Relaxed structures: Cu4GaP10

One point defect at a time was put into Cu4GaP10: P vacancy (site 4 of 4); Cu vacancy (6-fold site); Cu interstitial. The perfect cell has 30 atoms. Its lattice was held, and the atoms relaxed.

A neutral P vacancy (site 4 of 4) in Cu4GaP10 (R3m), 30-atom cell, relaxed in r2SCAN:
29
Lattice="-3.529 6.1124 0 3.529 6.1124 0 3.529 2.0375 -11.7076" pbc="T T T"
P 1.77 11.203 -11.681
P 3.553 8.207 -11.575
Cu 6.928 8.225 -11.598
P 5.256 11.156 -11.575
P 1.726 9.178 -10.878
P 3.501 12.254 -10.878
P 5.129 9.263 -10.491
Ga 3.528 6.113 -10.246
P 0.08 6.077 -8.722
P 1.836 9.117 -8.722
P 3.736 10.068 -8.237
Cu 2.188 6.886 -8.132
Cu 3.739 4.583 -8.049
Cu 4.958 6.695 -8.049
Cu 3.562 10.168 -5.914
P 1.75 1.031 -5.806
P 3.511 4.082 -5.806
P 1.765 7.131 -5.828
P 1.767 5.113 -5.026
P 3.513 8.138 -5.026
P 1.761 11.208 -5.038
Ga -0.008 8.155 -4.338
P -0.025 2.103 -2.845
P -1.786 5.106 -2.807
P 1.695 5.083 -2.845
Cu -1.4 8.958 -2.268
Cu -0.029 6.553 -2.232
Cu 1.369 8.974 -2.232
P 3.454 6.156 -2.147

A neutral P vacancy (site 4 of 4) in Cu4GaP10 (R3m), 30-atom cell, relaxed in PBEsol:
29
Lattice="-3.4992 6.0608 0 3.4992 6.0608 0 3.4992 2.0203 -11.6422" pbc="T T T"
P 5.244 5.054 -11.629
P 3.527 8.128 -11.522
Cu 6.836 8.175 -11.529
P 5.222 11.064 -11.522
P 1.697 9.092 -10.82
P 3.472 12.167 -10.82
P 5.072 9.193 -10.384
Ga 3.502 6.059 -10.178
P 0.09 6.038 -8.662
P 1.814 9.025 -8.662
P 3.742 9.961 -8.219
Cu 2.197 6.813 -8.088
Cu 3.703 4.534 -8.011
Cu 4.923 6.648 -8.011
Cu 3.54 10.078 -5.915
P 1.752 1.031 -5.788
P 3.483 4.028 -5.788
P 1.737 7.078 -5.816
P 1.745 5.065 -5.001
P 3.485 8.078 -5.001
P 1.761 11.105 -5.016
Ga -0.005 8.084 -4.294
P -0.028 2.113 -2.819
P 1.656 5.029 -2.819
P -1.762 5.058 -2.776
Cu -1.381 8.878 -2.25
Cu -0.032 6.509 -2.204
Cu 1.345 8.895 -2.204
P 3.412 6.111 -2.126

A neutral Cu vacancy (6-fold site) in Cu4GaP10 (R3m), 30-atom cell, relaxed in r2SCAN:
29
Lattice="-3.529 6.1124 0 3.529 6.1124 0 3.529 2.0375 -11.7076" pbc="T T T"
P 1.723 9.239 -10.926
P 5.231 9.205 -10.928
P 3.447 12.226 -10.926
Ga 3.483 6.139 -10.28
P 1.77 3.053 -8.752
P -0.004 6.162 -8.748
P 1.72 9.147 -8.748
Cu 3.512 4.501 -8.164
Cu 2.177 6.893 -8.221
Cu 4.916 6.933 -8.164
P 3.507 10.2 -8.07
P 1.882 7.063 -5.955
Cu 0.01 4.069 -5.86
P -1.718 7.12 -5.867
P 0.034 10.153 -5.867
P 1.815 5.072 -5.067
P 3.573 8.117 -5.067
P 1.751 11.214 -5.059
Ga 0.173 8.05 -4.477
P 0.033 2.092 -2.911
P 1.733 5.038 -2.911
P 1.738 11.222 -2.896
Cu 0.014 6.389 -2.309
Cu 1.532 9.018 -2.309
P 3.468 6.147 -2.215
P 1.671 3.11 -0.019
Cu 3.484 6.138 -0.005
P -0.059 6.168 -0.014
P 1.687 9.192 -0.014

A neutral Cu vacancy (6-fold site) in Cu4GaP10 (R3m), 30-atom cell, relaxed in PBEsol:
29
Lattice="-3.4992 6.0608 0 3.4992 6.0608 0 3.4992 2.0203 -11.6422" pbc="T T T"
P 5.194 9.123 -10.868
P 1.707 9.166 -10.878
P 3.413 12.121 -10.878
Ga 3.46 6.083 -10.211
P 1.774 3.016 -8.688
P -0.012 6.132 -8.696
P 1.682 9.066 -8.696
Cu 2.153 6.838 -8.165
Cu 3.483 4.487 -8.116
Cu 4.854 6.861 -8.116
P 3.474 10.116 -8.025
P 1.822 7.029 -5.912
Cu 0.013 4.033 -5.836
P -1.685 7.075 -5.846
P 0.028 10.044 -5.846
P 1.794 5.03 -5.03
P 3.539 8.053 -5.03
P 1.741 11.116 -5.034
Ga 0.145 7.997 -4.368
P 0.069 2.105 -2.865
P 1.711 4.948 -2.865
P -1.716 5.031 -2.865
Cu 0.044 6.421 -2.317
Cu 1.459 8.873 -2.317
P 3.466 6.08 -2.209
P 1.637 3.096 -0.074
P -0.056 6.1 -0.041
Cu 3.46 6.083 -0.018
P 1.688 9.12 -0.041

A neutral Cu interstitial in Cu4GaP10 (R3m), 30-atom cell, relaxed in r2SCAN:
{"group": "R3m", "cell": {"a": 7.058, "c": 35.123}, "sites": [["Cu", "3a", 0, 0, 0.3795], ["Cu", "3a", 0, 0, 0.5003], ["Cu", "3a", 0, 0, 0.9997], ["Cu", "9b", 0.1983, 0.3967, 0.8989], ["Cu", "9b", 0.2066, 0.4133, 0.4], ["Ga", "3a", 0, 0, 0.2892], ["Ga", "3a", 0, 0, 0.7938], ["P", "3a", 0, 0, 0.062], ["P", "3a", 0, 0, 0.5632], ["P", "9b", 0.0008, 0.5004, 0.7499], ["P", "9b", 0.0017, 0.5009, 0.3109], ["P", "9b", 0.0024, 0.5012, 0.8114], ["P", "9b", 0.1678, 0.3356, 0.3334], ["P", "9b", 0.1681, 0.3362, 0.8341], ["P", "9b", 0.1689, 0.3379, 0.5824]]}

A neutral Cu interstitial in Cu4GaP10 (R3m), 30-atom cell, relaxed in PBEsol:
{"group": "R3m", "cell": {"a": 6.998, "c": 34.926}, "sites": [["Cu", "3a", 0, 0, 0.3775], ["Cu", "3a", 0, 0, 0.5006], ["Cu", "3a", 0, 0, 0.9999], ["Cu", "9b", 0.2005, 0.4009, 0.899], ["Cu", "9b", 0.2062, 0.4124, 0.4], ["Ga", "3a", 0, 0, 0.2894], ["Ga", "3a", 0, 0, 0.7933], ["P", "3a", 0, 0, 0.0619], ["P", "3a", 0, 0, 0.5631], ["P", "9b", 0.0001, 0.5, 0.5013], ["P", "9b", 0.0004, 0.5002, 0.3108], ["P", "9b", 0.0016, 0.5008, 0.8116], ["P", "9b", 0.1669, 0.3338, 0.3339], ["P", "9b", 0.1677, 0.3353, 0.0831], ["P", "9b", 0.1706, 0.3413, 0.582]]}
